Relaxed surfaces of Zr23ScN32 (Pm)

Miller indices refer to the conventional cell with roughly a = 9.8 Å, b = 6.6 Å, c = 10.8 Å, beta = 90.0°. A slab's termination, or an adsorbate's site, needn't be the most stable one. Unless it was free, the lattice is the bulk crystal's, which may come from another functional.

A (201) slab (64 N, 2 Sc and 46 Zr atoms), relaxed in r2SCAN with the first 34 atoms held:
112
Lattice="6.5603 0 0 0 23.7877 0 0 0 24.4586" pbc="T T F"
Zr 0 1.407 11.103
Zr 3.28 1.411 11.104
Zr 1.64 4.421 11.224
Zr 4.92 4.421 11.224
N 0 15.496 11.947
Zr 0 7.517 11.988
Zr 3.28 7.499 11.981
N 3.28 15.49 11.95
N 1.639 0.702 12.21
N 4.921 0.702 12.21
N 1.65 9.078 12.196
N 4.91 9.078 12.196
Sc 0 10.822 12.216
Zr 3.28 10.844 12.214
N 1.641 18.688 12.223
N 4.919 18.688 12.223
N 1.642 21.621 12.338
N 4.918 21.621 12.338
N 1.656 12.134 12.412
N 4.904 12.134 12.412
N 0 3.307 12.512
N 3.28 3.306 12.508
N 1.638 6.091 12.548
N 4.922 6.091 12.548
Zr 1.639 14.301 12.518
Zr 4.921 14.301 12.518
Zr 0 20.407 12.834
Zr 3.28 20.408 12.844
Zr 0 17.348 12.884
Zr 3.28 17.348 12.873
Zr 1.629 2.381 13.903
Zr 4.932 2.381 13.903
Zr 1.637 23.124 13.921
Zr 4.924 23.124 13.921
N 0 1.576 7.416
N 3.28 1.579 7.416
N 1.641 4.785 7.847
N 4.919 4.785 7.847
Zr 3.28 17.643 7.764
Zr 0 17.656 7.752
N 1.651 19.141 7.76
N 4.91 19.141 7.76
N 1.638 7.745 7.865
N 4.922 7.745 7.865
Sc 0 20.934 7.937
Zr 3.28 20.961 7.943
N 1.649 22.197 7.884
N 4.911 22.197 7.884
Zr 1.641 0.59 8.141
Zr 4.92 0.59 8.141
N 1.633 16.212 8.198
N 4.927 16.212 8.198
Zr 0 3.452 8.377
Zr 3.28 3.454 8.374
Zr 0 6.437 8.357
Zr 3.28 6.443 8.359
Zr 1.634 9.019 9.345
Zr 4.926 9.019 9.345
Zr 0 15.557 9.745
N 1.64 2.464 9.772
N 4.921 2.464 9.772
N 0 10.96 9.781
N 3.28 10.982 9.84
Zr 3.28 15.551 9.761
N 0 23.563 9.808
N 3.28 23.564 9.815
N 0 17.698 9.876
N 3.28 17.687 9.891
N 0 7.988 9.99
N 3.28 8 9.987
N 0 5.188 10.15
Zr 1.623 12.22 10.108
Zr 4.937 12.22 10.108
N 1.635 14.16 10.134
N 4.925 14.16 10.134
N 0 20.625 10.098
N 3.28 20.638 10.05
N 3.28 5.205 10.158
Zr 1.628 19.051 10.187
Zr 4.932 19.051 10.187
Zr 1.632 22.33 10.431
Zr 4.928 22.33 10.431
N 0 13.572 13.991
N 3.28 13.58 13.994
Zr 0 5.292 14.138
Zr 3.28 5.291 14.145
N 1.638 16.272 14.158
N 4.922 16.272 14.158
N 0 7.643 14.384
N 3.28 7.645 14.41
Zr 1.634 8.935 14.359
Zr 4.926 8.935 14.359
N 3.28 10.627 14.436
N 0 21.943 14.355
N 3.28 21.941 14.356
N 0 1.14 14.482
N 3.28 1.131 14.467
N 0 10.628 14.509
N 0 18.845 14.465
N 3.28 18.844 14.463
Zr 1.628 12.333 14.8
Zr 4.932 12.333 14.8
N 1.638 4.32 14.853
N 4.922 4.32 14.853
Zr 1.641 17.83 15.611
Zr 4.919 17.83 15.611
Zr 0 14.994 15.704
Zr 3.28 14.988 15.702
N 1.638 13.767 16.221
N 4.923 13.767 16.221
N 0 16.903 16.554
N 3.28 16.903 16.551

A (201) slab (64 N, 2 Sc and 46 Zr atoms), relaxed in r2SCAN with the first 64 atoms held:
112
Lattice="6.5603 0 0 0 23.7877 0 0 0 24.4586" pbc="T T F"
N 0 1.576 6.166
N 3.28 1.579 6.166
Zr 3.28 17.643 6.514
Zr 0 17.656 6.502
N 1.651 19.141 6.51
N 4.91 19.141 6.51
N 1.641 4.785 6.597
N 4.919 4.785 6.597
N 1.638 7.745 6.615
N 4.922 7.745 6.615
N 1.649 22.197 6.634
N 4.911 22.197 6.634
Sc 0 20.934 6.687
Zr 3.28 20.961 6.693
Zr 1.641 0.59 6.891
Zr 4.92 0.59 6.891
N 1.633 16.212 6.948
N 4.927 16.212 6.948
Zr 0 3.452 7.127
Zr 3.28 3.454 7.124
Zr 0 6.437 7.107
Zr 3.28 6.443 7.109
Zr 1.634 9.019 8.095
Zr 4.926 9.019 8.095
N 1.64 2.464 8.522
N 4.921 2.464 8.522
N 0 10.96 8.531
Zr 0 15.557 8.495
Zr 3.28 15.551 8.511
N 3.28 10.982 8.59
N 0 17.698 8.626
N 3.28 17.687 8.641
N 0 23.563 8.558
N 3.28 23.564 8.565
N 0 7.988 8.74
N 3.28 8 8.737
N 0 20.625 8.848
N 3.28 20.638 8.8
N 0 5.188 8.9
N 3.28 5.205 8.908
Zr 1.623 12.22 8.858
Zr 4.937 12.22 8.858
N 1.635 14.16 8.884
N 4.925 14.16 8.884
Zr 1.628 19.051 8.937
Zr 4.932 19.051 8.937
Zr 1.632 22.33 9.181
Zr 4.928 22.33 9.181
Zr 0 1.407 9.853
Zr 3.28 1.411 9.854
Zr 1.64 4.421 9.974
Zr 4.92 4.421 9.974
Zr 0 7.517 10.738
Zr 3.28 7.499 10.731
N 0 15.496 10.697
N 3.28 15.49 10.7
N 1.65 9.078 10.946
N 4.91 9.078 10.946
N 1.639 0.702 10.96
N 4.921 0.702 10.96
Sc 0 10.822 10.966
Zr 3.28 10.844 10.964
N 1.641 18.688 10.973
N 4.919 18.688 10.973
N 1.635 12.113 10.867
N 4.925 12.113 10.867
N 1.652 21.621 11.159
N 4.909 21.621 11.159
N 3.28 3.449 11.285
N 0 3.455 11.29
N 1.638 6.158 11.253
N 4.922 6.158 11.253
Zr 1.639 14.434 11.297
Zr 4.921 14.434 11.297
Zr 0 17.407 11.682
Zr 3.28 17.415 11.669
Zr 0 20.507 11.909
Zr 3.28 20.514 11.957
Zr 1.641 2.428 12.714
Zr 4.92 2.428 12.714
N 0 13.516 12.698
N 3.28 13.512 12.694
Zr 1.639 23.152 12.755
Zr 4.922 23.152 12.755
Zr 0 5.311 12.871
Zr 3.28 5.32 12.885
N 1.638 16.221 12.943
N 4.923 16.221 12.943
N 0 7.635 13.137
Zr 1.634 8.923 13.097
Zr 4.926 8.923 13.097
N 0 1.185 13.244
N 3.28 1.19 13.245
N 3.28 7.636 13.166
N 0 10.623 13.233
N 3.28 10.622 13.161
N 0 18.798 13.335
N 3.28 18.79 13.34
N 0 22.014 13.287
N 3.28 22.024 13.314
Zr 1.626 12.302 13.491
Zr 4.935 12.302 13.491
N 1.64 4.359 13.623
N 4.92 4.359 13.623
Zr 1.64 17.728 14.444
Zr 4.92 17.728 14.444
Zr 0 14.912 14.457
Zr 3.28 14.906 14.45
N 1.638 13.686 14.95
N 4.922 13.686 14.95
N 0 16.791 15.366
N 3.28 16.787 15.362

A (201) slab with O added as an adsorbate (64 N, 1 O, 2 Sc and 46 Zr atoms), relaxed in r2SCAN with the first 56 atoms held:
113
Lattice="6.5603 0 0 0 23.7877 0 0 0 24.4586" pbc="T T F"
N 0 16.903 6.655
N 3.28 16.903 6.658
N 1.638 13.767 6.988
N 4.923 13.767 6.988
Zr 0 14.994 7.505
Zr 3.28 14.988 7.506
Zr 1.641 17.83 7.597
Zr 4.919 17.83 7.597
N 1.638 4.32 8.356
N 4.922 4.32 8.356
Zr 1.628 12.333 8.409
Zr 4.932 12.333 8.409
N 0 1.14 8.726
N 3.28 1.131 8.742
N 0 10.628 8.7
N 0 18.845 8.744
N 3.28 18.844 8.745
N 0 7.643 8.825
N 3.28 7.645 8.799
Zr 1.634 8.935 8.849
Zr 4.926 8.935 8.849
N 3.28 10.627 8.773
N 0 21.943 8.853
N 3.28 21.941 8.853
Zr 0 5.292 9.07
Zr 3.28 5.291 9.063
N 1.638 16.272 9.051
N 4.922 16.272 9.051
N 0 13.572 9.217
N 3.28 13.58 9.214
Zr 1.629 2.381 9.305
Zr 4.932 2.381 9.305
Zr 1.637 23.124 9.288
Zr 4.924 23.124 9.288
Zr 0 17.348 10.324
Zr 3.28 17.348 10.336
Zr 0 20.407 10.375
Zr 3.28 20.408 10.365
N 0 3.307 10.697
N 3.28 3.306 10.701
N 1.638 6.091 10.661
N 4.922 6.091 10.661
Zr 1.639 14.301 10.691
Zr 4.921 14.301 10.691
N 1.656 12.134 10.796
N 4.904 12.134 10.796
N 1.642 21.621 10.871
N 4.918 21.621 10.871
N 1.639 0.702 10.999
N 4.921 0.702 10.999
N 1.65 9.078 11.012
N 4.91 9.078 11.012
Sc 0 10.822 10.993
Zr 3.28 10.844 10.995
N 1.641 18.688 10.985
N 4.919 18.688 10.985
Zr 0 7.396 11.19
Zr 3.28 7.393 11.193
N 0 15.538 11.313
N 3.28 15.472 11.43
Zr 0 1.48 12.063
Zr 3.28 1.477 12.055
Zr 1.641 4.413 12.067
Zr 4.919 4.413 12.067
Zr 1.631 22.336 12.795
Zr 4.929 22.336 12.795
N 1.51 14.139 12.935
N 5.05 14.139 12.935
N 0 5.191 13.082
N 3.28 5.161 13.091
Zr 1.637 19.007 13.056
Zr 4.924 19.007 13.056
N 0 20.634 13.101
N 0 7.94 13.17
N 3.28 7.894 13.177
N 3.28 10.749 13.189
N 3.28 20.642 13.152
N 3.28 17.657 13.341
N 1.637 2.505 13.402
N 4.924 2.505 13.402
Zr 1.733 12.251 13.442
Zr 4.828 12.251 13.442
Zr 0 15.523 13.398
N 0 17.701 13.357
N 0 23.604 13.374
N 3.28 23.606 13.366
N 0 10.958 13.564
Zr 3.28 15.183 13.575
Zr 1.642 9.024 13.7
Zr 4.919 9.024 13.7
O 3.28 13.055 14.568
Zr 3.28 3.48 14.849
Zr 0 3.478 14.853
Zr 0 6.53 14.861
Zr 3.28 6.53 14.861
Zr 1.641 0.588 15.042
Zr 4.919 0.588 15.042
N 1.617 16.184 15.059
N 4.943 16.184 15.059
N 1.64 7.781 15.285
N 4.92 7.781 15.285
Sc 0 20.904 15.26
Zr 3.28 20.921 15.259
N 1.653 22.202 15.277
N 4.907 22.202 15.277
N 1.638 4.783 15.375
N 4.922 4.783 15.375
Zr 3.28 17.565 15.394
N 1.651 19.149 15.426
N 4.909 19.149 15.426
Zr 0 17.6 15.464
N 0 1.587 15.767
N 3.28 1.589 15.764

A (201) slab (64 N, 2 Sc and 46 Zr atoms), relaxed in r2SCAN with the first 56 atoms held:
112
Lattice="6.5603 0 0 0 23.7877 0 0 0 24.4586" pbc="T T F"
N 0 16.903 6.655
N 3.28 16.903 6.658
N 1.638 13.767 6.988
N 4.923 13.767 6.988
Zr 0 14.994 7.505
Zr 3.28 14.988 7.506
Zr 1.641 17.83 7.597
Zr 4.919 17.83 7.597
N 1.638 4.32 8.356
N 4.922 4.32 8.356
Zr 1.628 12.333 8.409
Zr 4.932 12.333 8.409
N 0 1.14 8.726
N 3.28 1.131 8.742
N 0 10.628 8.7
N 0 18.845 8.744
N 3.28 18.844 8.745
N 0 7.643 8.825
N 3.28 7.645 8.799
Zr 1.634 8.935 8.849
Zr 4.926 8.935 8.849
N 3.28 10.627 8.773
N 0 21.943 8.853
N 3.28 21.941 8.853
Zr 0 5.292 9.07
Zr 3.28 5.291 9.063
N 1.638 16.272 9.051
N 4.922 16.272 9.051
N 0 13.572 9.217
N 3.28 13.58 9.214
Zr 1.629 2.381 9.305
Zr 4.932 2.381 9.305
Zr 1.637 23.124 9.288
Zr 4.924 23.124 9.288
Zr 0 17.348 10.324
Zr 3.28 17.348 10.336
Zr 0 20.407 10.375
Zr 3.28 20.408 10.365
N 0 3.307 10.697
N 3.28 3.306 10.701
N 1.638 6.091 10.661
N 4.922 6.091 10.661
Zr 1.639 14.301 10.691
Zr 4.921 14.301 10.691
N 1.656 12.134 10.796
N 4.904 12.134 10.796
N 1.642 21.621 10.871
N 4.918 21.621 10.871
N 1.639 0.702 10.999
N 4.921 0.702 10.999
N 1.65 9.078 11.012
N 4.91 9.078 11.012
Sc 0 10.822 10.993
Zr 3.28 10.844 10.995
N 1.641 18.688 10.985
N 4.919 18.688 10.985
Zr 0 7.355 11.239
Zr 3.28 7.351 11.242
N 0 15.462 11.417
N 3.28 15.458 11.415
Zr 0 1.502 12.041
Zr 3.28 1.5 12.034
Zr 1.642 4.429 12.078
Zr 4.919 4.429 12.078
Zr 1.632 22.394 12.757
Zr 4.928 22.394 12.757
N 0 5.301 13.013
N 3.28 5.305 13.012
Zr 1.628 19.075 13.037
Zr 4.933 19.075 13.037
Zr 1.625 12.225 13.109
Zr 4.935 12.225 13.109
N 0 20.665 13.101
N 3.28 20.68 13.149
N 0 7.994 13.204
N 3.28 8 13.206
N 1.636 14.152 13.198
N 4.925 14.152 13.198
N 1.639 2.542 13.399
N 4.921 2.542 13.399
N 0 10.955 13.405
N 3.28 10.974 13.362
N 0 17.732 13.373
N 3.28 17.722 13.361
N 0 23.635 13.375
N 3.28 23.636 13.369
Zr 3.28 15.551 13.545
Zr 0 15.555 13.558
Zr 1.636 9.045 13.79
Zr 4.924 9.045 13.79
Zr 0 3.502 14.848
Zr 3.28 3.505 14.849
Zr 0 6.517 14.857
Zr 3.28 6.523 14.856
Zr 1.642 0.631 15.035
Zr 4.919 0.631 15.035
N 1.632 16.27 15.082
N 4.928 16.27 15.082
Zr 3.28 21.015 15.245
N 1.64 4.822 15.34
N 4.92 4.822 15.34
N 1.64 7.798 15.324
N 4.921 7.798 15.324
Sc 0 20.989 15.251
N 1.648 22.26 15.299
N 4.912 22.26 15.299
Zr 0 17.717 15.488
Zr 3.28 17.71 15.475
N 1.652 19.215 15.451
N 4.909 19.215 15.451
N 0 1.628 15.766
N 3.28 1.63 15.768

A (10-1) slab (64 N, 2 Sc and 46 Zr atoms), relaxed in r2SCAN with the first 64 atoms held:
112
Lattice="6.5603 0 0 0 14.557 0 0 0 30.2484" pbc="T T F"
N 1.638 7.275 11.335
N 4.922 7.275 11.335
Zr 0 5.473 11.405
Zr 3.28 5.47 11.402
Zr 1.639 2.563 11.579
Zr 4.921 2.563 11.579
N 0 0.741 11.662
N 3.28 0.735 11.667
N 0 10.398 12.042
N 3.28 10.4 12.043
N 0 3.564 12.446
N 3.28 3.559 12.441
Zr 0 8.359 12.417
Zr 3.28 8.359 12.398
Zr 1.637 11.339 12.96
Zr 4.924 11.339 12.96
N 0 6.24 13.463
N 3.28 6.224 13.462
N 1.639 13.454 13.526
N 4.921 13.454 13.526
Zr 0 0.194 13.73
Zr 3.28 0.194 13.734
N 1.65 8.793 13.931
N 4.91 8.793 13.931
N 1.64 1.833 14.23
N 4.921 1.833 14.23
Zr 0 3.446 14.518
Zr 3.28 3.457 14.514
Zr 1.637 6.594 14.732
Zr 4.923 6.594 14.732
N 0 11.472 14.777
N 3.28 11.466 14.766
N 1.641 4.589 15.482
N 4.919 4.589 15.482
Sc 0 9.473 15.537
Zr 3.28 9.484 15.556
Zr 1.629 12.574 15.743
Zr 4.932 12.574 15.743
N 0 14.22 16.035
N 3.28 14.224 16.033
N 0 7.224 16.319
N 3.28 7.242 16.305
Zr 1.64 1.289 16.541
Zr 4.92 1.289 16.541
N 0 2.599 16.725
N 3.28 2.597 16.733
N 1.656 9.818 16.817
N 4.904 9.818 16.817
Zr 0 4.717 17.301
Zr 3.28 4.709 17.307
N 1.638 12.5 17.815
N 4.922 12.5 17.815
Zr 1.633 7.711 17.87
Zr 4.928 7.711 17.87
N 1.642 5.658 18.216
N 4.918 5.658 18.216
N 1.638 0.745 18.601
N 4.922 0.745 18.601
Zr 0 13.499 18.671
Zr 3.28 13.496 18.668
Zr 1.639 10.589 18.845
Zr 4.921 10.589 18.845
N 0 8.767 18.928
N 3.28 8.761 18.933
N 3.28 3.559 7.627
N 0 3.547 7.688
Sc 0 1.608 8.418
Zr 3.28 1.601 8.366
Zr 1.63 4.536 8.486
Zr 4.93 4.536 8.486
N 0 6.264 8.87
N 3.28 6.274 8.877
N 3.28 14.096 9.019
N 0 14.111 9.059
Zr 1.641 7.738 9.309
Zr 4.92 7.738 9.309
N 0 9.181 9.335
N 3.28 9.175 9.353
N 1.682 1.917 9.518
N 4.879 1.917 9.518
Zr 0 11.082 10.094
Zr 3.28 11.081 10.098
Zr 1.634 14.223 10.372
Zr 4.927 14.223 10.372
N 1.638 4.473 10.557
N 4.922 4.473 10.557
N 1.64 12.105 10.769
N 4.92 12.105 10.769
N 0 3.949 19.479
N 3.28 3.948 19.481
N 0 11.584 19.724
N 3.28 11.582 19.721
Zr 0 1.845 19.905
Zr 3.28 1.844 19.903
Zr 1.64 4.966 20.158
Zr 4.921 4.966 20.158
N 0 14.153 20.735
N 3.28 14.151 20.732
N 1.639 6.866 20.921
N 4.922 6.866 20.921
Zr 0 8.29 20.956
Zr 3.28 8.288 20.955
N 1.641 1.951 21.243
N 4.92 1.951 21.243
N 1.639 9.769 21.419
N 4.921 9.769 21.419
Zr 0 11.449 21.79
Zr 3.28 11.449 21.789
Zr 1.641 14.426 21.857
Zr 4.92 14.426 21.857
N 1.641 12.494 22.61
N 4.92 12.494 22.61

A (10-1) slab (64 N, 2 Sc and 46 Zr atoms), relaxed in r2SCAN with the first 56 atoms held:
112
Lattice="6.5603 0 0 0 14.557 0 0 0 30.2484" pbc="T T F"
N 1.641 12.494 6.389
N 4.92 12.494 6.389
Zr 1.641 14.426 7.141
Zr 4.92 14.426 7.141
Zr 0 11.449 7.208
Zr 3.28 11.449 7.209
N 1.639 9.769 7.579
N 4.921 9.769 7.579
N 1.641 1.951 7.755
N 4.92 1.951 7.755
Zr 0 8.29 8.043
Zr 3.28 8.288 8.043
N 1.639 6.866 8.078
N 4.922 6.866 8.078
N 0 14.153 8.264
N 3.28 14.151 8.266
Zr 1.64 4.966 8.841
Zr 4.921 4.966 8.841
Zr 0 1.845 9.093
Zr 3.28 1.844 9.096
N 0 11.584 9.275
N 3.28 11.582 9.277
N 0 3.949 9.519
N 3.28 3.948 9.517
N 0 8.767 10.07
N 3.28 8.761 10.065
Zr 1.639 10.589 10.153
Zr 4.921 10.589 10.153
Zr 0 13.499 10.327
Zr 3.28 13.496 10.33
N 1.638 0.745 10.397
N 4.922 0.745 10.397
N 1.642 5.658 10.783
N 4.918 5.658 10.783
Zr 1.633 7.711 11.129
Zr 4.928 7.711 11.129
N 1.638 12.5 11.184
N 4.922 12.5 11.184
Zr 0 4.717 11.697
Zr 3.28 4.709 11.692
N 1.656 9.818 12.181
N 4.904 9.818 12.181
N 0 2.599 12.273
N 3.28 2.597 12.265
Zr 1.64 1.289 12.458
Zr 4.92 1.289 12.458
N 0 7.224 12.679
N 3.28 7.242 12.693
N 0 14.22 12.964
N 3.28 14.224 12.966
Zr 1.629 12.574 13.255
Zr 4.932 12.574 13.255
Zr 3.28 9.484 13.442
N 1.641 4.589 13.516
N 4.919 4.589 13.516
Sc 0 9.473 13.461
N 0 11.466 14.245
Zr 1.638 6.592 14.267
Zr 4.922 6.592 14.267
N 3.28 11.46 14.254
Zr 0 3.425 14.476
Zr 3.28 3.431 14.476
N 1.639 1.834 14.791
N 4.921 1.834 14.791
N 1.65 8.809 15.058
N 4.911 8.809 15.058
Zr 3.28 0.19 15.344
Zr 0 0.192 15.352
N 0 6.312 15.548
N 1.638 13.432 15.505
N 4.922 13.432 15.505
N 3.28 6.305 15.552
Zr 1.636 11.379 16.028
Zr 4.925 11.379 16.028
N 0 3.609 16.516
N 3.28 3.606 16.516
Zr 0 8.357 16.532
Zr 3.28 8.356 16.554
N 0 10.416 16.941
N 3.28 10.42 16.939
N 0 0.831 17.35
N 3.28 0.82 17.334
Zr 1.643 2.545 17.349
Zr 4.917 2.545 17.349
Zr 0 5.485 17.63
Zr 3.28 5.483 17.633
N 1.636 7.354 17.69
N 4.924 7.354 17.69
N 1.64 12.131 18.267
N 4.92 12.131 18.267
N 1.639 4.473 18.422
N 4.921 4.473 18.422
Zr 1.633 14.244 18.677
Zr 4.927 14.244 18.677
Zr 0 11.075 18.892
Zr 3.28 11.075 18.887
N 1.685 1.962 19.467
N 4.875 1.962 19.467
Zr 1.64 7.784 19.7
Zr 4.92 7.784 19.7
N 0 9.207 19.731
N 3.28 9.201 19.713
N 0 14.167 19.957
N 3.28 14.15 19.995
N 0 6.265 20.099
N 3.28 6.274 20.09
Zr 1.63 4.562 20.495
Zr 4.931 4.562 20.495
Sc 0 1.659 20.567
Zr 3.28 1.653 20.625
N 0 3.584 21.314
N 3.28 3.602 21.376

A (10-1) slab with O added as an adsorbate (64 N, 1 O, 2 Sc and 46 Zr atoms), relaxed in r2SCAN with the first 56 atoms held:
113
Lattice="6.5603 0 0 0 14.557 0 0 0 30.2484" pbc="T T F"
N 0 3.547 6.438
N 3.28 3.559 6.377
Zr 3.28 1.601 7.116
Sc 0 1.608 7.168
Zr 1.63 4.536 7.236
Zr 4.93 4.536 7.236
N 0 6.264 7.62
N 3.28 6.274 7.627
N 0 14.111 7.809
N 3.28 14.096 7.769
Zr 1.641 7.738 8.059
Zr 4.92 7.738 8.059
N 0 9.181 8.085
N 3.28 9.175 8.103
N 1.682 1.917 8.268
N 4.879 1.917 8.268
Zr 0 11.082 8.844
Zr 3.28 11.081 8.848
Zr 1.634 14.223 9.122
Zr 4.927 14.223 9.122
N 1.638 4.473 9.307
N 4.922 4.473 9.307
N 1.64 12.105 9.519
N 4.92 12.105 9.519
N 1.638 7.275 10.085
N 4.922 7.275 10.085
Zr 0 5.473 10.155
Zr 3.28 5.47 10.152
Zr 1.639 2.563 10.329
Zr 4.921 2.563 10.329
N 0 0.741 10.412
N 3.28 0.735 10.417
N 0 10.398 10.792
N 3.28 10.4 10.793
Zr 3.28 8.359 11.148
N 0 3.564 11.196
N 3.28 3.559 11.191
Zr 0 8.359 11.167
Zr 1.637 11.339 11.71
Zr 4.924 11.339 11.71
N 0 6.24 12.213
N 3.28 6.224 12.212
N 1.639 13.454 12.276
N 4.921 13.454 12.276
Zr 0 0.194 12.48
Zr 3.28 0.194 12.484
N 1.65 8.793 12.681
N 4.91 8.793 12.681
N 1.64 1.833 12.98
N 4.921 1.833 12.98
Zr 0 3.446 13.268
Zr 3.28 3.457 13.264
Zr 1.637 6.594 13.482
Zr 4.923 6.594 13.482
N 0 11.472 13.527
N 3.28 11.466 13.516
N 1.643 4.6 14.219
N 4.917 4.6 14.219
Sc 0 9.479 14.3
Zr 3.28 9.494 14.323
Zr 1.623 12.586 14.531
Zr 4.938 12.586 14.531
N 0 14.21 14.776
N 3.28 14.192 14.818
N 0 7.228 15.046
N 3.28 7.236 15.037
Zr 1.635 1.291 15.35
Zr 4.926 1.291 15.35
N 0 2.613 15.428
N 3.28 2.605 15.455
N 1.659 9.785 15.597
N 4.901 9.785 15.597
Zr 0 4.723 16.014
Zr 3.28 4.728 16.007
Zr 1.633 7.701 16.582
Zr 4.927 7.701 16.582
N 1.609 12.476 16.604
N 4.952 12.476 16.604
N 1.639 5.662 16.926
N 4.921 5.662 16.926
N 1.622 0.676 17.36
N 4.938 0.676 17.36
Zr 3.28 13.518 17.413
Zr 0 13.551 17.532
N 3.28 8.647 17.722
N 0 8.673 17.723
Zr 1.632 10.574 17.659
Zr 4.929 10.574 17.659
N 0 3.93 18.031
N 3.28 3.935 18.005
N 3.28 11.552 18.503
Zr 3.28 1.912 18.59
N 0 11.601 18.557
Zr 0 1.867 18.735
Zr 1.642 4.736 18.921
Zr 4.918 4.736 18.921
N 3.28 14.246 19.484
N 1.674 2.573 19.744
N 4.886 2.573 19.744
N 1.637 6.693 19.724
N 4.924 6.693 19.724
Zr 0 8.076 19.711
Zr 3.28 8.06 19.705
N 0 14.471 19.702
N 1.642 9.629 20.167
N 4.918 9.629 20.167
Zr 3.28 11.218 20.541
Zr 0 11.253 20.578
Zr 1.789 14.32 20.897
Zr 4.771 14.32 20.897
N 1.651 12.333 21.285
N 4.91 12.333 21.285
O 3.28 0.385 22.07

A (10-1) slab (64 N, 2 Sc and 46 Zr atoms), relaxed in r2SCAN with the first 56 atoms held:
112
Lattice="6.5603 0 0 0 14.557 0 0 0 30.2484" pbc="T T F"
N 0 3.547 6.438
N 3.28 3.559 6.377
Zr 3.28 1.601 7.116
Sc 0 1.608 7.168
Zr 1.63 4.536 7.236
Zr 4.93 4.536 7.236
N 0 6.264 7.62
N 3.28 6.274 7.627
N 0 14.111 7.809
N 3.28 14.096 7.769
Zr 1.641 7.738 8.059
Zr 4.92 7.738 8.059
N 0 9.181 8.085
N 3.28 9.175 8.103
N 1.682 1.917 8.268
N 4.879 1.917 8.268
Zr 0 11.082 8.844
Zr 3.28 11.081 8.848
Zr 1.634 14.223 9.122
Zr 4.927 14.223 9.122
N 1.638 4.473 9.307
N 4.922 4.473 9.307
N 1.64 12.105 9.519
N 4.92 12.105 9.519
N 1.638 7.275 10.085
N 4.922 7.275 10.085
Zr 0 5.473 10.155
Zr 3.28 5.47 10.152
Zr 1.639 2.563 10.329
Zr 4.921 2.563 10.329
N 0 0.741 10.412
N 3.28 0.735 10.417
N 0 10.398 10.792
N 3.28 10.4 10.793
Zr 3.28 8.359 11.148
N 0 3.564 11.196
N 3.28 3.559 11.191
Zr 0 8.359 11.167
Zr 1.637 11.339 11.71
Zr 4.924 11.339 11.71
N 0 6.24 12.213
N 3.28 6.224 12.212
N 1.639 13.454 12.276
N 4.921 13.454 12.276
Zr 0 0.194 12.48
Zr 3.28 0.194 12.484
N 1.65 8.793 12.681
N 4.91 8.793 12.681
N 1.64 1.833 12.98
N 4.921 1.833 12.98
Zr 0 3.446 13.268
Zr 3.28 3.457 13.264
Zr 1.637 6.594 13.482
Zr 4.923 6.594 13.482
N 0 11.472 13.527
N 3.28 11.466 13.516
N 1.641 4.594 14.253
N 4.92 4.594 14.253
Sc 0 9.476 14.291
Zr 3.28 9.483 14.313
Zr 1.628 12.597 14.484
Zr 4.932 12.597 14.484
N 0 14.212 14.818
N 3.28 14.215 14.82
N 3.28 7.225 15.042
N 0 7.206 15.06
Zr 1.641 1.298 15.367
Zr 4.92 1.298 15.367
N 0 2.624 15.506
N 3.28 2.622 15.505
N 1.659 9.733 15.59
N 4.901 9.733 15.59
Zr 0 4.685 16.041
Zr 3.28 4.673 16.046
N 1.638 12.441 16.534
N 4.922 12.441 16.534
Zr 1.632 7.724 16.567
Zr 4.929 7.724 16.567
N 1.644 5.644 16.951
N 4.916 5.644 16.951
Zr 0 13.509 17.333
Zr 3.28 13.509 17.326
N 1.64 0.675 17.361
N 4.921 0.675 17.361
Zr 1.64 10.576 17.65
Zr 4.92 10.576 17.65
N 0 8.675 17.716
N 3.28 8.669 17.722
N 0 3.919 18.256
N 3.28 3.916 18.256
N 0 11.577 18.468
N 3.28 11.575 18.465
Zr 0 1.823 18.704
Zr 3.28 1.822 18.704
Zr 1.64 4.967 18.891
Zr 4.92 4.967 18.891
N 0 14.108 19.449
N 3.28 14.105 19.447
Zr 0 8.222 19.724
Zr 3.28 8.222 19.724
N 1.638 6.821 19.755
N 4.922 6.821 19.755
N 1.64 1.892 20.012
N 4.92 1.892 20.012
N 1.639 9.752 20.148
N 4.921 9.752 20.148
Zr 0 11.396 20.537
Zr 3.28 11.398 20.536
Zr 1.64 14.355 20.578
Zr 4.92 14.355 20.578
N 1.64 12.444 21.362
N 4.92 12.444 21.362
